Relaxed structures: F-43m DyNiSb(110) on R-3 Ba2BiSbO6(10-14)

2 cells of DyNiSb(110) on 1 of Ba2BiSbO6(10-14), with [001] along [1-210]; the film is strained by −3.6% and −4.0% in the plane and +2.8% along its normal. The learned potential PET-MAD placed the film on the substrate, for up to three pairs of terminations. DFT then relaxed up to 6 Å on each side of the interface, with the rest of the substrate held and the rest of the film rigid, and the same atoms of each slab alone.

The interface (12 Ba, 6 Bi, 20 Dy, 20 Ni, 36 O and 26 Sb atoms), relaxed in r2SCAN+rVV10:
120
Lattice="6.0659 0 0 0 8.5422 0 0 0 53.76" pbc="T T F"
O 5.396 4.119 6.871
O 1.695 8.339 6.915
Bi 3.547 4.129 7.714
Ba 0.396 2.036 7.954
Ba 0.324 6.267 7.956
O 3.193 1.845 8.146
O 3.432 6.407 8.137
Sb 3.156 8.389 8.13
O 5.016 8.485 8.747
O 4.513 4.008 9.632
O 1.39 4.275 9.639
O 2.099 8.314 9.766
Ba 3.041 2.074 10.985
O 0.227 2.156 11.005
Sb 6.047 4.146 10.982
Ba 3.047 6.1 10.986
O 5.822 6.135 11.024
Bi 0.089 8.407 11.014
O 4.528 3.924 12.267
O 1.783 8.226 12.47
O 1.25 4.332 12.552
O 4.571 0.093 12.755
O 2.745 1.868 13.994
Ba 0 2.033 14.005
Bi 3.033 4.162 14.014
Ba 0 6.291 14.024
O 3.321 6.456 14.035
Sb 3.033 8.433 14.014
O 1.495 8.231 15.274
O 4.816 3.991 15.477
O 4.283 0.098 15.559
O 1.538 4.4 15.762
Ba 3.033 2.056 17.031
O 0.288 2.221 17.042
Sb 0 4.198 17.021
O 5.778 6.175 17.001
Ba 3.033 6.34 17.012
Bi 0 8.469 17.021
O 4.528 3.996 18.281
O 1.783 8.299 18.484
O 1.25 4.405 18.567
O 4.571 0.165 18.769
O 2.795 1.923 20.039
Ba 0.083 2.109 20.015
Bi 3.14 4.222 20.027
Ba 0.077 6.355 20.03
O 3.302 6.527 20.047
Sb 3.062 8.502 20.051
O 4.871 4.15 21.312
O 1.52 8.307 21.41
O 4.349 0.089 21.557
O 1.814 4.28 22.041
Ba 3.418 2.23 22.881
Ba 3.333 6.383 22.854
Bi 0.25 8.495 23.311
Sb 0.344 4.221 23.383
O 0.888 2.082 23.47
O 0.802 6.302 23.547
O 1.648 8.451 24.933
O 1.535 4.185 25.025
Dy 1.346 2.038 25.833
Dy 1.329 6.333 25.852
Sb 4.43 2.05 26.298
Ni 3.111 4.179 26.328
Sb 4.409 6.308 26.308
Ni 3.133 8.452 26.314
Ni 0.109 2.043 28.422
Sb 1.584 4.18 28.436
Ni 0.103 6.318 28.433
Sb 1.585 8.453 28.426
Dy 4.614 4.179 28.507
Dy 4.614 8.453 28.506
Dy 1.56 2.045 30.722
Dy 1.56 6.317 30.722
Sb 4.62 2.045 30.767
Ni 3.103 4.181 30.758
Sb 4.62 6.316 30.766
Ni 3.103 8.452 30.755
Ni 0.082 2.046 33.026
Sb 1.588 4.181 33.025
Dy 4.592 4.181 33.027
Ni 0.082 6.317 33.026
Sb 1.588 8.452 33.025
Dy 4.592 8.452 33.027
Dy 1.559 2.046 35.314
Sb 4.621 2.045 35.312
Ni 3.115 4.181 35.313
Dy 1.559 6.317 35.314
Sb 4.621 6.316 35.312
Ni 3.115 8.452 35.313
Ni 0.082 2.046 37.6
Sb 1.588 4.181 37.6
Dy 4.592 4.181 37.601
Ni 0.082 6.317 37.6
Sb 1.588 8.452 37.6
Dy 4.592 8.452 37.601
Dy 1.559 2.046 39.888
Sb 4.621 2.045 39.887
Ni 3.115 4.181 39.888
Dy 1.559 6.317 39.888
Sb 4.621 6.316 39.887
Ni 3.115 8.452 39.888
Ni 0.082 2.046 42.175
Sb 1.588 4.181 42.174
Dy 4.592 4.181 42.175
Ni 0.082 6.317 42.175
Sb 1.588 8.452 42.174
Dy 4.592 8.452 42.175
Dy 1.563 2.044 44.457
Sb 4.61 2.045 44.478
Ni 3.138 4.18 44.465
Dy 1.563 6.316 44.457
Sb 4.61 6.316 44.478
Ni 3.138 8.451 44.465
Ni 0.134 2.043 46.574
Ni 0.134 6.314 46.574
Sb 1.542 4.177 46.848
Dy 4.551 4.182 46.796
Sb 1.542 8.448 46.848
Dy 4.551 8.453 46.796

The strained slab of F-43m DyNiSb(110) alone (20 Dy, 20 Ni and 20 Sb atoms), relaxed in r2SCAN+rVV10:
60
Lattice="6.0659 0 0 0 8.5422 0 0 0 34.56" pbc="T T F"
Sb 4.4 2.06 6.881
Sb 4.4 6.331 6.881
Dy 1.347 2.06 6.996
Dy 1.347 6.331 6.996
Ni 2.93 4.195 7.215
Ni 2.93 8.466 7.215
Ni 5.987 2.06 9.284
Sb 1.356 4.196 9.27
Dy 4.377 4.196 9.275
Ni 5.987 6.331 9.284
Sb 1.356 8.467 9.27
Dy 4.377 8.467 9.275
Dy 1.36 2.06 11.559
Sb 4.418 2.06 11.564
Ni 2.903 4.196 11.574
Dy 1.36 6.331 11.559
Sb 4.418 6.331 11.564
Ni 2.903 8.467 11.574
Ni 5.939 2.06 13.845
Sb 1.379 4.195 13.844
Dy 4.383 4.196 13.846
Ni 5.939 6.331 13.845
Sb 1.379 8.466 13.844
Dy 4.383 8.467 13.846
Dy 1.351 2.061 16.133
Sb 4.412 2.06 16.131
Ni 2.906 4.196 16.132
Dy 1.351 6.332 16.133
Sb 4.412 6.331 16.131
Ni 2.906 8.467 16.132
Ni 5.939 2.06 18.419
Sb 1.379 4.195 18.418
Dy 4.383 4.196 18.42
Ni 5.939 6.331 18.419
Sb 1.379 8.466 18.418
Dy 4.383 8.467 18.42
Dy 1.351 2.061 20.707
Sb 4.412 2.06 20.706
Ni 2.906 4.196 20.706
Dy 1.351 6.332 20.707
Sb 4.412 6.331 20.706
Ni 2.906 8.467 20.706
Ni 5.939 2.06 22.994
Sb 1.379 4.195 22.993
Dy 4.383 4.196 22.994
Ni 5.939 6.331 22.994
Sb 1.379 8.466 22.993
Dy 4.383 8.467 22.994
Dy 1.354 2.059 25.276
Sb 4.401 2.059 25.297
Ni 2.929 4.194 25.284
Dy 1.354 6.33 25.276
Sb 4.401 6.331 25.297
Ni 2.929 8.466 25.284
Ni 5.991 2.058 27.393
Ni 5.991 6.329 27.393
Dy 4.343 4.197 27.615
Dy 4.343 8.468 27.615
Sb 1.333 4.192 27.667
Sb 1.333 8.463 27.667

The interface (12 Ba, 6 Bi, 20 Dy, 20 Ni, 36 O and 26 Sb atoms), relaxed in r2SCAN+rVV10:
120
Lattice="6.0659 0 0 0 8.5422 0 0 0 53.76" pbc="T T F"
O 0.736 4.128 6.901
O 4.372 8.415 6.924
Bi 2.575 4.116 7.768
Ba 5.756 1.985 7.893
Ba 5.702 6.211 7.93
O 2.7 1.833 8.145
O 2.851 6.399 8.173
Sb 2.926 8.392 8.151
O 1.05 8.336 8.724
O 4.803 3.992 9.444
O 1.66 4.204 9.748
O 3.954 8.436 9.81
Sb 6.058 4.117 10.931
O 5.865 6.109 10.939
O 0.227 2.135 11.011
Ba 2.998 2.089 10.988
Ba 3.03 6.146 10.994
Bi 6.021 8.407 10.97
O 4.528 3.924 12.217
O 1.783 8.226 12.42
O 1.25 4.332 12.503
O 4.571 0.093 12.705
O 2.745 1.868 13.944
Ba 0 2.033 13.955
Bi 3.033 4.162 13.965
Ba 0 6.291 13.974
O 3.321 6.456 13.985
Sb 3.033 8.433 13.965
O 1.495 8.231 15.224
O 4.816 3.991 15.427
O 4.283 0.098 15.51
O 1.538 4.4 15.712
Ba 3.033 2.056 16.981
O 0.288 2.221 16.992
Sb 0 4.198 16.972
O 5.778 6.175 16.951
Ba 3.033 6.34 16.962
Bi 0 8.469 16.972
O 4.528 3.996 18.231
O 1.783 8.299 18.434
O 1.25 4.405 18.517
O 4.571 0.165 18.719
O 3.284 6.484 19.89
Ba 6.026 2.083 20.007
Bi 2.944 4.255 19.981
Ba 6.011 6.392 19.96
Sb 3.032 8.461 19.989
O 2.819 1.891 20.073
O 1.552 8.255 21.28
O 1.286 4.486 21.454
O 4.378 8.477 21.564
O 4.434 4.369 21.884
O 5.913 2.185 22.66
Ba 2.791 6.399 22.828
Ba 2.909 2.133 22.85
Sb 5.96 4.133 23.13
Bi 5.83 8.508 23.281
O 5.161 6.466 23.756
O 4.189 0.51 24.535
O 4.495 3.855 24.845
Dy 4.853 5.894 25.823
Dy 4.735 2.006 26.034
Ni 3.142 8.257 26.168
Sb 1.645 1.839 26.272
Ni 2.973 3.988 26.334
Sb 1.79 6.166 26.305
Ni 0.031 6.141 28.436
Sb 4.622 8.248 28.363
Ni 0.007 1.858 28.484
Dy 1.55 3.996 28.501
Sb 4.576 4.019 28.484
Dy 1.605 8.281 28.477
Dy 4.604 1.848 30.725
Dy 4.614 6.157 30.723
Sb 1.548 1.865 30.764
Ni 3.075 4.006 30.76
Sb 1.554 6.141 30.758
Ni 3.061 8.271 30.755
Ni 0.026 1.868 33.024
Dy 1.582 4.004 33.024
Sb 4.587 4.003 33.023
Ni 0.026 6.139 33.024
Dy 1.582 8.275 33.024
Sb 4.587 8.274 33.023
Sb 1.554 1.867 35.31
Dy 4.615 1.868 35.312
Ni 3.059 4.004 35.311
Sb 1.554 6.139 35.31
Dy 4.615 6.139 35.312
Ni 3.059 8.275 35.311
Ni 0.026 1.868 37.598
Dy 1.582 4.004 37.599
Sb 4.587 4.003 37.597
Ni 0.026 6.139 37.598
Dy 1.582 8.275 37.599
Sb 4.587 8.274 37.597
Sb 1.554 1.867 39.884
Dy 4.615 1.868 39.886
Ni 3.059 4.004 39.885
Sb 1.554 6.139 39.884
Dy 4.615 6.139 39.886
Ni 3.059 8.275 39.885
Ni 0.026 1.868 42.172
Dy 1.582 4.004 42.173
Sb 4.587 4.003 42.171
Ni 0.026 6.139 42.172
Dy 1.582 8.275 42.173
Sb 4.587 8.274 42.171
Sb 1.565 1.867 44.476
Dy 4.612 1.867 44.454
Ni 3.036 4.002 44.463
Sb 1.565 6.138 44.476
Dy 4.612 6.138 44.454
Ni 3.036 8.273 44.463
Ni 6.041 1.865 46.572
Ni 6.041 6.136 46.572
Dy 1.623 4.004 46.794
Sb 4.632 4 46.846
Dy 1.623 8.275 46.794
Sb 4.632 8.271 46.846
